Relaxed structures: Pm-3m LuPd(110) on I-42d SiO2(110)

6 cells of LuPd(110) on 4 of SiO2(110), with [001] along [1-10]; the film is strained by +1.7% and +1.3% in the plane and −1.5% along its normal. The learned potential PET-MAD placed the film on the substrate, for up to three pairs of terminations. DFT then relaxed up to 6 Å on each side of the interface, with the rest of the substrate held and the rest of the film rigid, and the same atoms of each slab alone.

The interface (30 Lu, 88 O, 30 Pd and 44 Si atoms), relaxed in r2SCAN+rVV10:
192
Lattice="4.7502 5.0174 0 -10.5995 10.0349 0 0 0 43.2" pbc="T T F"
O 0.726 2.079 6.886
O -4.574 7.096 6.886
O 0.452 7.096 6.886
O -4.848 12.114 6.886
Si 1.906 2.477 7.742
Si -3.394 7.495 7.742
Si 1.631 7.495 7.742
Si -3.669 12.512 7.742
O -2.53 3.944 8.021
O 2.495 3.944 8.021
O -7.83 8.961 8.021
O -2.805 8.961 8.021
O -2.566 6.505 8.708
O 2.459 6.505 8.708
O -7.865 11.522 8.708
O -2.84 11.522 8.708
Si -2.771 4.988 9.231
Si 2.254 4.988 9.231
Si -8.07 10.005 9.231
Si -3.045 10.005 9.231
O -4.275 4.742 9.763
O 0.75 4.742 9.763
O -9.574 9.76 9.763
O -4.549 9.76 9.763
O -1.76 4.736 10.459
O 3.265 4.736 10.459
O -7.06 9.754 10.459
O -2.035 9.754 10.459
Si -5.288 5.017 10.985
Si -0.263 5.017 10.985
Si -10.588 10.035 10.985
Si -5.563 10.035 10.985
O 0.188 1.528 11.472
O -5.112 6.546 11.472
O -0.087 6.546 11.472
O -5.386 11.563 11.472
O 0.05 4.034 12.224
O -5.25 9.051 12.224
O -0.225 9.051 12.224
O -5.524 14.069 12.224
Si -0.137 2.509 12.714
Si -5.437 7.526 12.714
Si -0.412 7.526 12.714
Si -5.712 12.544 12.714
O -1.65 2.238 13.205
O -6.95 7.255 13.205
O -1.925 7.256 13.205
O -7.224 12.273 13.205
O 0.863 2.238 13.951
O -4.437 7.255 13.951
O 0.588 7.255 13.951
O -4.712 12.273 13.951
Si -2.65 2.509 14.442
Si 2.375 2.509 14.442
Si -7.95 7.526 14.442
Si -2.925 7.526 14.442
O -2.462 4.034 14.933
O 2.563 4.034 14.933
O -7.762 9.051 14.933
O -2.737 9.051 14.933
O -2.6 6.543 15.678
O 2.425 6.543 15.678
O -7.899 11.56 15.678
O -2.874 11.56 15.678
Si -2.787 5.017 16.169
Si 2.238 5.017 16.169
Si -8.087 10.035 16.169
Si -3.062 10.035 16.169
O -4.3 4.747 16.66
O 0.725 4.747 16.66
O -9.599 9.764 16.66
O -4.574 9.764 16.66
O -1.787 4.747 17.406
O 3.238 4.747 17.406
O -7.087 9.764 17.406
O -2.062 9.764 17.406
Si 0 0 17.897
Si -5.3 5.017 17.897
Si -0.275 5.017 17.897
Si -5.574 10.035 17.897
O 0.188 1.525 18.387
O -5.112 6.543 18.387
O -0.087 6.543 18.387
O -5.387 11.56 18.387
O 0.05 4.034 19.133
O -5.25 9.051 19.133
O -0.225 9.051 19.133
O -5.524 14.069 19.133
Si -0.137 2.509 19.624
Si -5.437 7.526 19.624
Si -0.412 7.526 19.624
Si -5.712 12.544 19.624
O -1.924 7.097 20.006
O -6.961 7.245 20.053
O -7.219 12.29 20.139
O -1.645 2.417 20.235
O 0.88 2.204 20.846
O -4.433 7.233 20.85
O 0.574 7.219 20.867
O -4.71 12.326 20.858
Si -2.885 7.449 21.244
Si -3.178 12.497 21.322
Si -8.221 12.486 21.392
Si 2.045 7.53 21.462
O -2.517 8.976 21.588
O -7.601 8.949 21.899
O 2.54 3.943 21.989
O -2.835 3.968 22.181
O -2.91 11.396 22.44
O -2.575 6.527 22.527
O 2.497 6.478 22.598
O -7.864 11.458 22.58
Si -2.943 9.86 22.864
Si -7.939 9.945 23.115
Si 2.268 4.993 23.176
Si -2.863 5.143 23.27
O -4.415 9.34 23.291
O 0.767 4.856 23.744
O -9.416 9.563 23.658
O -1.888 9.646 24.078
O -4.161 5.347 24.277
O -6.851 9.784 24.349
O 3.302 4.701 24.45
O -1.789 4.849 24.472
O -6.176 7.248 24.533
O -0.452 7.073 24.704
Si -5.145 9.825 24.666
O 0.189 1.695 24.854
Si -0.245 5.478 24.892
Si -5.726 5.753 24.875
Si -10.386 10.112 24.863
O -4.738 11.367 24.957
Lu -7.001 8.321 26.112
Lu -3.145 5.176 26.37
Lu -1.053 8.003 26.409
Lu 2.598 4.575 26.64
Lu 0.091 2.234 26.798
Pd -4.167 8.51 26.846
Lu -4.755 11.303 26.984
Pd -5.11 14.238 27.044
Pd -0.17 4.969 27.159
Pd 1.878 7.47 27.204
Pd -1.457 10.703 27.175
Pd -7.619 11.814 27.202
Pd -2.288 6.695 28.666
Pd -3.291 12.587 29.038
Lu -5.137 7.137 29.142
Pd 3.607 5.841 29.188
Pd 0.126 9.242 29.226
Lu -2.834 9.55 29.233
Lu -8.727 10.434 29.23
Pd 1.276 3.479 29.264
Lu -1.729 3.871 29.271
Lu 0.607 6.387 29.291
Pd -5.811 9.999 29.334
Lu -6.4 13.032 29.31
Lu 0.063 2.147 31.592
Lu 2.438 4.656 31.592
Pd -0.516 5.074 31.592
Lu -3.47 5.492 31.592
Pd 1.859 7.583 31.592
Lu -1.095 8.001 31.592
Pd -4.049 8.419 31.592
Lu -7.003 8.837 31.592
Pd -1.674 10.928 31.592
Lu -4.628 11.346 31.592
Pd -7.582 11.764 31.592
Pd -5.207 14.273 31.592
Lu -1.702 3.819 33.909
Lu 0.673 6.328 33.909
Lu -5.236 7.164 33.909
Lu -2.86 9.673 33.909
Lu -8.769 10.509 33.909
Lu -6.394 13.018 33.909
Pd 1.253 3.401 34.035
Pd 3.628 5.91 34.035
Pd -2.28 6.746 34.035
Pd 0.095 9.255 34.035
Pd -5.813 10.091 34.035
Pd -3.438 12.6 34.035
Pd -0.514 5.078 36.092
Pd 1.861 7.587 36.092
Pd -4.047 8.423 36.092
Pd -1.672 10.931 36.092
Pd -7.58 11.768 36.092
Pd -5.205 14.277 36.092
Lu 0.07 2.149 36.327
Lu 2.445 4.658 36.327
Lu -3.463 5.494 36.327
Lu -1.088 8.003 36.327
Lu -6.997 8.839 36.327
Lu -4.622 11.348 36.327

The strained slab of Pm-3m LuPd(110) alone (30 Lu and 30 Pd atoms), relaxed in r2SCAN+rVV10:
60
Lattice="4.7502 5.0174 0 -10.5995 10.0349 0 0 0 23.04" pbc="T T F"
Lu 0.078 2.107 6.777
Lu 2.453 4.615 6.777
Lu -3.455 5.452 6.777
Lu -1.08 7.96 6.777
Lu -6.988 8.797 6.777
Lu -4.613 11.305 6.777
Pd -0.503 5.034 7.039
Pd 1.872 7.543 7.039
Pd -4.036 8.379 7.039
Pd -1.661 10.888 7.039
Pd -7.569 11.724 7.039
Pd -5.194 14.233 7.039
Pd 1.264 3.36 9.07
Pd 3.639 5.869 9.07
Pd -2.269 6.705 9.07
Pd 0.106 9.214 9.07
Pd -5.802 10.05 9.07
Pd -3.427 12.559 9.07
Lu -1.691 3.778 9.187
Lu 0.684 6.287 9.187
Lu -5.224 7.123 9.187
Lu -2.849 9.632 9.187
Lu -8.757 10.468 9.187
Lu -6.382 12.977 9.187
Lu 0.075 2.106 11.519
Lu 2.45 4.615 11.519
Pd -0.504 5.033 11.519
Lu -3.458 5.451 11.519
Pd 1.871 7.542 11.519
Lu -1.083 7.96 11.519
Pd -4.037 8.378 11.519
Lu -6.991 8.796 11.519
Pd -1.662 10.887 11.519
Lu -4.616 11.305 11.519
Pd -7.57 11.723 11.519
Pd -5.195 14.232 11.519
Lu -1.69 3.778 13.836
Lu 0.685 6.287 13.836
Lu -5.223 7.123 13.836
Lu -2.848 9.632 13.836
Lu -8.757 10.468 13.836
Lu -6.381 12.977 13.836
Pd 1.265 3.36 13.962
Pd 3.64 5.869 13.962
Pd -2.268 6.705 13.962
Pd 0.107 9.214 13.962
Pd -5.801 10.05 13.962
Pd -3.426 12.559 13.962
Pd -0.502 5.037 16.019
Pd 1.873 7.546 16.019
Pd -4.035 8.382 16.019
Pd -1.66 10.891 16.019
Pd -7.568 11.727 16.019
Pd -5.193 14.236 16.019
Lu 0.082 2.108 16.254
Lu 2.457 4.617 16.254
Lu -3.451 5.453 16.254
Lu -1.076 7.962 16.254
Lu -6.984 8.798 16.254
Lu -4.609 11.307 16.254
